Relaxed surfaces of Mo5Ta7 (P4/mmm)

Miller indices refer to the conventional cell with roughly a = 3.2 Å, c = 19.5 Å. A slab's termination, or an adsorbate's site, needn't be the most stable one. Unless it was free, the lattice is the bulk crystal's, which may come from another functional.

A (110) slab (25 Mo and 35 Ta atoms), relaxed in r2SCAN:
60
Lattice="4.5622 0 0 0 19.4309 0 0 0 24.0244" pbc="T T F"
Mo 0 0 7.479
Mo 0 3.234 7.474
Ta 2.281 4.737 7.51
Ta 0 6.575 7.52
Mo 2.281 8.08 7.475
Mo 2.281 11.351 7.475
Ta 0 12.856 7.52
Ta 2.281 14.694 7.51
Mo 0 16.197 7.474
Ta 2.281 1.59 7.558
Ta 0 9.715 7.56
Ta 2.281 17.841 7.558
Mo 2.281 0 9.729
Ta 0 1.599 9.737
Mo 2.281 3.228 9.718
Ta 0 4.78 9.728
Ta 2.281 6.537 9.725
Mo 0 8.093 9.718
Ta 2.281 9.715 9.732
Mo 0 11.338 9.718
Ta 2.281 12.894 9.725
Ta 0 14.651 9.728
Mo 2.281 16.203 9.718
Ta 0 17.832 9.737
Mo 0 0 12.012
Ta 2.281 1.603 12.012
Mo 0 3.234 12.012
Ta 2.281 4.777 12.012
Ta 0 6.546 12.012
Mo 2.281 8.09 12.012
Ta 0 9.715 12.012
Mo 2.281 11.341 12.012
Ta 0 12.885 12.012
Ta 2.281 14.654 12.012
Mo 0 16.196 12.012
Ta 2.281 17.827 12.012
Mo 2.281 0 14.295
Ta 0 1.599 14.288
Mo 2.281 3.228 14.307
Ta 0 4.78 14.297
Ta 2.281 6.537 14.299
Mo 0 8.093 14.307
Ta 2.281 9.715 14.293
Mo 0 11.338 14.307
Ta 2.281 12.894 14.299
Ta 0 14.651 14.297
Mo 2.281 16.203 14.307
Ta 0 17.832 14.288
Mo 0 0 16.546
Ta 2.281 1.59 16.466
Ta 2.281 4.737 16.514
Ta 0 6.575 16.505
Mo 2.281 8.08 16.549
Ta 0 9.715 16.464
Mo 2.281 11.351 16.549
Ta 0 12.856 16.505
Ta 2.281 14.694 16.514
Ta 2.281 17.841 16.466
Mo 0 3.234 16.551
Mo 0 16.197 16.551

A (106) slab (25 Mo and 35 Ta atoms), relaxed in r2SCAN:
60
Lattice="3.226 0 0 0 27.4264 0 0 0 24.1609" pbc="T T F"
Ta 1.613 2.204 7.511
Mo 1.613 6.879 7.534
Ta 0 13.639 7.52
Mo 0 18.327 7.548
Mo 0 22.857 7.542
Mo 0 0.047 7.55
Ta 0 4.678 7.596
Ta 0 9.127 7.613
Mo 1.613 11.48 7.551
Ta 1.613 16.115 7.604
Ta 1.613 20.595 7.615
Ta 1.613 25.117 7.617
Ta 0 11.416 9.748
Ta 1.613 27.412 9.745
Ta 0 2.356 9.824
Mo 1.613 4.613 9.775
Ta 0 6.875 9.807
Mo 1.613 9.157 9.784
Ta 1.613 13.785 9.827
Mo 0 16.055 9.775
Ta 1.613 18.326 9.813
Mo 0 20.593 9.798
Ta 1.613 22.86 9.798
Mo 0 25.143 9.78
Ta 0 9.127 12.04
Ta 1.613 25.117 12.034
Ta 0 0.086 12.121
Mo 1.613 2.329 12.068
Ta 0 4.606 12.08
Mo 1.613 6.884 12.093
Ta 1.613 11.522 12.127
Mo 0 13.767 12.072
Ta 1.613 16.044 12.076
Mo 0 18.32 12.08
Ta 1.613 20.595 12.085
Mo 0 22.872 12.089
Ta 0 6.857 14.337
Ta 1.613 18.314 14.348
Ta 1.613 22.854 14.334
Mo 1.613 0.056 14.376
Ta 0 2.338 14.354
Mo 1.613 4.6 14.386
Ta 1.613 9.228 14.416
Mo 0 11.496 14.381
Ta 1.613 13.779 14.363
Mo 0 16.046 14.363
Mo 0 20.585 14.386
Ta 0 25.224 14.413
Ta 0 0.086 16.548
Ta 1.613 11.522 16.544
Ta 1.613 16.045 16.546
Mo 1.613 2.334 16.627
Ta 0 4.535 16.565
Mo 0 9.166 16.611
Mo 0 13.782 16.619
Mo 0 18.313 16.613
Ta 1.613 20.524 16.557
Ta 0 23 16.641
Mo 1.613 25.159 16.61
Ta 1.613 7.009 16.65

A (001) slab (5 Mo and 7 Ta atoms), relaxed in r2SCAN with the first 6 atoms held:
12
Lattice="3.226 0 0 0 3.226 0 0 0 32.5604" pbc="T T F"
Mo 0 0 12.224
Ta 1.613 1.613 13.823
Mo 0 0 15.447
Ta 1.613 1.613 16.997
Ta 0 0 18.768
Mo 1.613 1.613 20.319
Ta 1.613 1.613 7.584
Mo 0 0 8.96
Ta 1.613 1.613 10.645
Ta 0 0 21.921
Mo 1.613 1.613 23.599
Ta 0 0 24.978

A (111) slab (25 Mo and 35 Ta atoms), relaxed in r2SCAN with the first 22 atoms held:
60
Lattice="4.5622 0 0 2.2811 19.5644 0 0 0 26.0213" pbc="T T F"
Ta 2.281 5.701 11.035
Mo 4.562 7.243 11.216
Ta 2.281 8.851 11.405
Mo 4.562 10.46 11.594
Ta 2.281 12.001 11.775
Ta 4.562 13.76 11.981
Mo 2.281 15.299 12.162
Ta 4.562 16.912 12.351
Mo 2.281 18.501 12.538
Ta 2.281 0.525 12.724
Mo 4.562 2.138 12.913
Ta 2.281 3.677 13.094
Ta 4.562 5.436 13.301
Mo 2.281 6.977 13.482
Ta 4.562 8.585 13.67
Mo 2.281 10.194 13.859
Ta 4.562 11.735 14.04
Ta 2.281 13.494 14.247
Mo 4.562 15.033 14.427
Ta 2.281 16.646 14.617
Mo 4.562 18.235 14.803
Ta 4.562 0.259 14.99
Ta 4.562 14.445 7.698
Mo 2.28 15.965 7.72
Ta 4.561 17.504 7.942
Mo 2.281 19.117 8.048
Ta 2.281 1.087 8.297
Mo 4.562 2.712 8.408
Ta 2.281 4.203 8.62
Ta 4.562 6 8.844
Mo 2.282 7.485 8.974
Ta 4.562 9.097 9.237
Mo 2.281 10.703 9.328
Ta 4.561 12.203 9.564
Ta 2.28 13.991 9.63
Mo 4.562 15.582 9.911
Ta 2.28 17.193 10.098
Mo 4.562 18.787 10.274
Ta 4.562 0.809 10.466
Mo 2.281 2.421 10.638
Ta 4.562 3.959 10.828
Mo 2.282 1.867 15.193
Ta 4.563 3.406 15.357
Ta 2.282 5.143 15.564
Mo 4.563 6.682 15.754
Ta 2.282 8.304 15.923
Mo 4.562 9.912 16.108
Ta 2.282 11.501 16.382
Ta 4.563 13.288 16.461
Mo 2.282 14.79 16.692
Ta 4.563 16.406 16.79
Mo 2.28 17.979 17.045
Ta 4.562 19.547 17.154
Mo 4.563 1.594 17.425
Ta 2.282 3.098 17.563
Ta 4.562 4.886 17.773
Mo 2.281 6.348 17.976
Ta 4.563 8 18.076
Mo 2.281 9.527 18.297
Ta 4.562 11.045 18.326

A (112) slab (25 Mo and 35 Ta atoms), relaxed in r2SCAN:
60
Lattice="4.5622 0 0 0 19.9593 0 0 0 25.9651" pbc="T T F"
Ta 0 13.911 7.704
Mo 2.281 15.407 7.909
Ta 0 5.467 8.076
Mo 2.281 6.962 8.273
Ta 0 16.899 8.301
Mo 2.281 18.476 8.586
Ta 0 8.447 8.653
Mo 2.281 10.055 8.918
Ta 0 0.009 8.986
Mo 2.281 1.584 9.251
Ta 0 11.486 9.303
Ta 2.281 13.224 9.579
Ta 0 3.045 9.658
Ta 2.281 4.798 9.942
Mo 0 14.76 10.048
Mo 0 6.339 10.413
Ta 2.281 16.336 10.417
Ta 2.281 7.919 10.779
Mo 0 17.901 10.767
Mo 0 9.502 11.129
Ta 2.281 19.458 11.136
Mo 0 1.076 11.482
Ta 2.281 11.015 11.478
Ta 2.281 2.589 11.832
Ta 0 12.705 11.905
Mo 2.281 14.203 12.246
Ta 0 4.284 12.264
Mo 2.281 5.78 12.6
Ta 0 15.803 12.632
Ta 0 7.373 12.983
Mo 2.281 17.352 12.983
Ta 0 18.901 13.334
Mo 2.281 8.966 13.365
Mo 2.281 0.543 13.719
Ta 0 10.461 13.701
Ta 0 2.041 14.06
Ta 2.281 12.156 14.133
Ta 2.281 3.73 14.487
Mo 0 13.669 14.483
Mo 0 5.244 14.836
Ta 2.281 15.247 14.829
Ta 2.281 6.826 15.186
Mo 0 16.804 15.198
Ta 2.281 18.369 15.548
Mo 0 8.406 15.552
Mo 0 19.945 15.917
Ta 2.281 9.948 16.023
Ta 0 11.7 16.307
Ta 2.281 1.521 16.386
Ta 0 3.26 16.662
Mo 2.281 13.161 16.714
Mo 2.281 4.691 17.047
Ta 0 14.736 16.979
Ta 0 6.298 17.312
Mo 2.281 16.229 17.379
Mo 2.281 7.784 17.692
Ta 0 17.806 17.664
Ta 0 9.278 17.889
Mo 2.281 19.298 18.056
Ta 0 0.835 18.262
